Relaxed surfaces of ReTaBaKO6 (F-43m)

Miller indices refer to the conventional cell with roughly a = 8.0 Å. A slab's termination, or an adsorbate's site, needn't be the most stable one. Unless it was free, the lattice is the bulk crystal's, which may come from another functional.

A (100) slab (4 Ba, 4 K, 24 O, 4 Re and 4 Ta atoms, net moment 0.4 μB), relaxed in r2SCAN with the first 20 atoms held:
40
Lattice="5.6835 0 0 0 5.6835 0 0 0 29.853" pbc="T T F"
O 0 0 11.913
Ba 2.842 0 11.921
K 0 2.842 11.921
O 2.842 2.842 11.929
Re 0 0 13.927
O 1.429 1.429 13.927
O 4.254 1.429 13.927
Ta 2.842 2.842 13.927
O 1.429 4.254 13.927
O 4.254 4.254 13.927
O 0 0 15.942
K 2.842 0 15.934
Ba 0 2.842 15.934
O 2.842 2.842 15.926
Ta 0 0 17.94
O 1.413 1.413 17.94
O 4.271 1.413 17.94
Re 2.842 2.842 17.94
O 1.413 4.271 17.94
O 4.271 4.271 17.94
O 0 0 7.935
K 2.842 0 7.875
Ba 0 2.842 7.924
O 2.842 2.842 7.947
Ta 0 0 9.842
O 1.408 1.427 9.891
O 4.275 1.427 9.891
Re 2.842 2.842 9.867
O 1.408 4.257 9.891
O 4.275 4.257 9.891
O 0 0 19.997
Ba 2.842 0 19.979
K 0 2.842 20.004
O 2.842 2.842 19.979
Ta 2.842 2.842 21.848
Re 0 0 21.901
O 1.448 1.429 22
O 4.235 1.429 22
O 1.448 4.254 22
O 4.235 4.254 22

A (211) slab (8 Ba, 8 K, 48 O, 8 Re and 8 Ta atoms, net moment 1.1 μB), relaxed in r2SCAN with the first 24 atoms held:
80
Lattice="5.6835 0 0 0 13.9147 0 0 0 28.9218" pbc="T T F"
O 1.413 3.455 12.827
O 4.271 3.455 12.827
O 1.429 10.425 12.817
O 4.254 10.425 12.817
Ta 0 2.301 13.641
Ba 0 5.779 13.641
O 2.842 5.784 13.648
Re 0 9.258 13.641
K 0 12.737 13.641
O 2.842 12.732 13.635
O 1.413 1.147 14.456
O 4.271 1.147 14.456
O 1.429 8.091 14.466
O 4.254 8.091 14.466
O 0 3.453 15.274
K 2.842 3.458 15.28
Ta 2.842 6.937 15.28
O 0 10.42 15.287
Ba 2.842 10.415 15.28
Re 2.842 13.894 15.28
O 1.429 5.783 16.095
O 4.254 5.783 16.095
O 1.413 12.727 16.105
O 4.271 12.727 16.105
O 2.865 3.166 7.468
O 3.614 10.13 7.605
K 2.91 12.631 8.376
Ba 2.834 5.663 8.451
O 0.203 5.65 8.844
Re 3.08 9.208 8.944
O 0.043 12.622 8.882
Ta 2.849 2.178 8.972
O 4.243 7.763 9.224
O 1.381 1.12 9.412
O 4.31 1.104 9.393
O 1.538 8.046 9.67
O 2.855 3.497 10.31
Ta 0.098 6.818 10.282
Ba 0.017 10.438 10.314
O 2.653 10.486 10.294
Re 0.005 13.817 10.302
K 0.01 3.454 10.407
O 4.288 5.771 11.168
O 4.235 12.729 11.193
O 1.434 12.764 11.241
O 1.44 5.786 11.253
O 5.673 1.192 12.014
Re 2.863 4.648 12.04
O 5.633 8.125 11.993
Ta 2.829 11.607 12.031
Ba 2.841 1.108 12.102
K 2.851 8.062 12.066
Ba 0.008 1.17 16.784
K 0.002 8.123 16.824
Re 0.016 4.578 16.882
O 2.831 8.064 16.921
Ta 5.669 11.539 16.854
O 2.803 1.086 16.982
O 4.28 3.415 17.648
O 1.456 3.442 17.732
O 4.291 10.406 17.72
O 1.389 10.46 17.782
Ba 2.856 5.764 18.469
Ta 2.908 2.448 18.633
O 0.019 5.709 18.626
Re 2.856 9.355 18.626
K 2.837 12.718 18.58
O 5.429 12.669 18.701
O 4.409 1.16 19.302
O 4.229 8.124 19.525
O 1.475 8.146 19.562
O 1.411 1.489 19.806
Re 0.204 0.141 19.882
Ta 0.012 7.049 19.949
O 3.037 3.643 20.018
O 2.906 10.492 20.12
Ba 0.078 10.57 20.325
K 5.666 3.627 20.866
O 0.88 12.974 21.08
O 0.008 6.252 21.538

A (311) slab (10 Ba, 10 K, 60 O, 10 Re and 10 Ta atoms, net moment 0.2 μB), relaxed in r2SCAN with the first 42 atoms held:
100
Lattice="9.8343 0 0 -3.2651 10.8791 0 0 0 29.1222" pbc="T T F"
Re 1.633 0.499 12.138
Re 0 5.938 12.138
O 2.458 2.24 12.747
O 7.376 2.231 12.733
O 1.644 4.946 12.746
K 6.555 4.95 12.744
O 0.826 7.679 12.747
O 5.743 7.671 12.733
O 0.011 10.385 12.746
K 4.922 10.389 12.744
Ta 3.275 3.961 13.35
Ta 1.642 9.4 13.35
O 5.724 0.242 13.952
O 0.807 0.251 13.966
Ba -0.005 2.972 13.955
O 4.906 2.976 13.953
O -0.826 5.69 13.966
O 4.091 5.682 13.952
Ba -1.637 8.412 13.955
O 3.273 8.416 13.953
Re 6.55 1.983 14.561
Re 4.917 7.423 14.561
K 3.27 0.995 15.167
O 8.194 0.991 15.169
O 2.458 3.716 15.156
O 7.376 3.724 15.17
K 1.637 6.434 15.167
O 6.561 6.43 15.169
O 0.826 9.155 15.156
O 5.743 9.164 15.17
Ta 9.825 0.006 15.773
Ta 8.192 5.445 15.773
O 0.807 1.727 16.375
O 5.724 1.736 16.389
O -0.011 4.461 16.376
Ba 4.912 4.457 16.378
O -0.826 7.166 16.375
O 4.091 7.175 16.389
O -1.644 9.9 16.376
Ba 3.28 9.896 16.378
Re 1.633 3.468 16.984
Re 0 8.907 16.984
O 2.1 1.925 7.806
O -0.375 10.206 7.993
Ba -2.915 10.681 8.575
Ta 3.368 0.96 8.655
Ba -1.317 5.713 9.013
O -0.496 2.961 9.172
O 7.304 8.091 9.152
O 5.219 0.188 9.278
O 4.378 2.73 9.31
O 7.861 0.782 9.712
O 6.914 3.643 9.695
K 1.815 3.647 9.919
Re 5.253 4.231 9.995
Re 3.47 10.28 9.993
K 0.041 8.837 10.208
O 2.502 0.755 10.342
O 5.753 6.081 10.407
O 0.784 6.185 10.364
O 4.884 8.974 10.404
Ta 8.512 2.563 10.719
Ta 6.576 7.937 10.877
O 3.989 4.32 11.405
O 2.44 9.527 11.425
O 0.05 1.509 11.513
O -1.65 6.928 11.507
Ba 3.232 6.924 11.458
O -2.448 9.659 11.479
O -0.848 4.227 11.551
Ba 4.909 1.487 11.696
K 6.59 7.94 17.423
O 2.453 5.199 17.541
O 3.296 2.482 17.571
O 1.605 7.913 17.571
O 0.823 10.635 17.598
K 8.192 2.461 17.66
O 7.457 5.052 17.685
O 5.758 10.769 17.682
Ta 4.878 1.471 18.293
Ta 2.972 6.847 18.363
O 6.599 0.429 18.745
O 0.888 3.221 18.754
O 5.698 3.331 18.752
O -0.837 8.637 18.767
Ba 1.636 0.652 19.017
Re 6.197 5.172 19.107
Re 4.734 10.014 19.121
Ba -0.13 5.644 19.222
O 4.555 5.798 19.376
O 3.666 8.616 19.386
O 7.103 6.657 19.715
O 6.309 9.27 19.76
O 4.067 1.283 19.923
O 2.113 6.498 19.908
K 3.142 3.784 20.343
Ta -1.722 8.429 20.43
K 1.396 9.525 20.828
O -1.298 10.03 21.171
O -0.61 7.275 21.273

A (110) slab (4 Ba, 4 K, 24 O, 4 Re and 4 Ta atoms), relaxed in r2SCAN:
40
Lattice="5.6835 0 0 0 8.0257 0 0 0 27.1833" pbc="T T F"
O 4.336 0.029 7.952
O 1.397 3.943 8.102
K 2.785 6.066 8.945
Ba 2.776 1.944 9.116
O 5.549 2.043 9.318
O 5.583 5.991 9.333
Re 5.477 8.023 9.329
Ta 0.154 4.036 9.433
O 4.089 4.01 10.567
O 1.51 0.004 10.669
O 4.37 0.011 10.904
O 1.314 4.004 10.881
O 2.837 2.001 12.143
Ta 2.774 0.005 12.159
K 5.658 1.999 12.187
Re 2.88 4.016 12.155
O 2.834 6.033 12.16
Ba 5.654 6.041 12.207
O 1.354 0.01 13.513
O 4.348 4.013 13.516
O 4.176 0.001 13.668
O 1.486 4.023 13.671
Re 5.643 0.003 15.029
O 0.005 2.021 15.024
Ba 2.869 2.029 14.977
Ta 0.066 4.018 15.025
O 0.002 6.013 15.041
K 2.865 6.012 14.997
O 4.153 4.024 16.281
O 1.525 8.017 16.303
O 1.33 4.017 16.515
O 4.434 8.023 16.617
Ta 2.686 0.024 17.751
O 2.94 1.979 17.851
Re 3.046 4.011 17.855
O 2.974 6.056 17.866
Ba 0.063 5.958 18.068
K 0.055 2.054 18.239
O 1.442 7.957 19.082
O 4.188 4.042 19.232
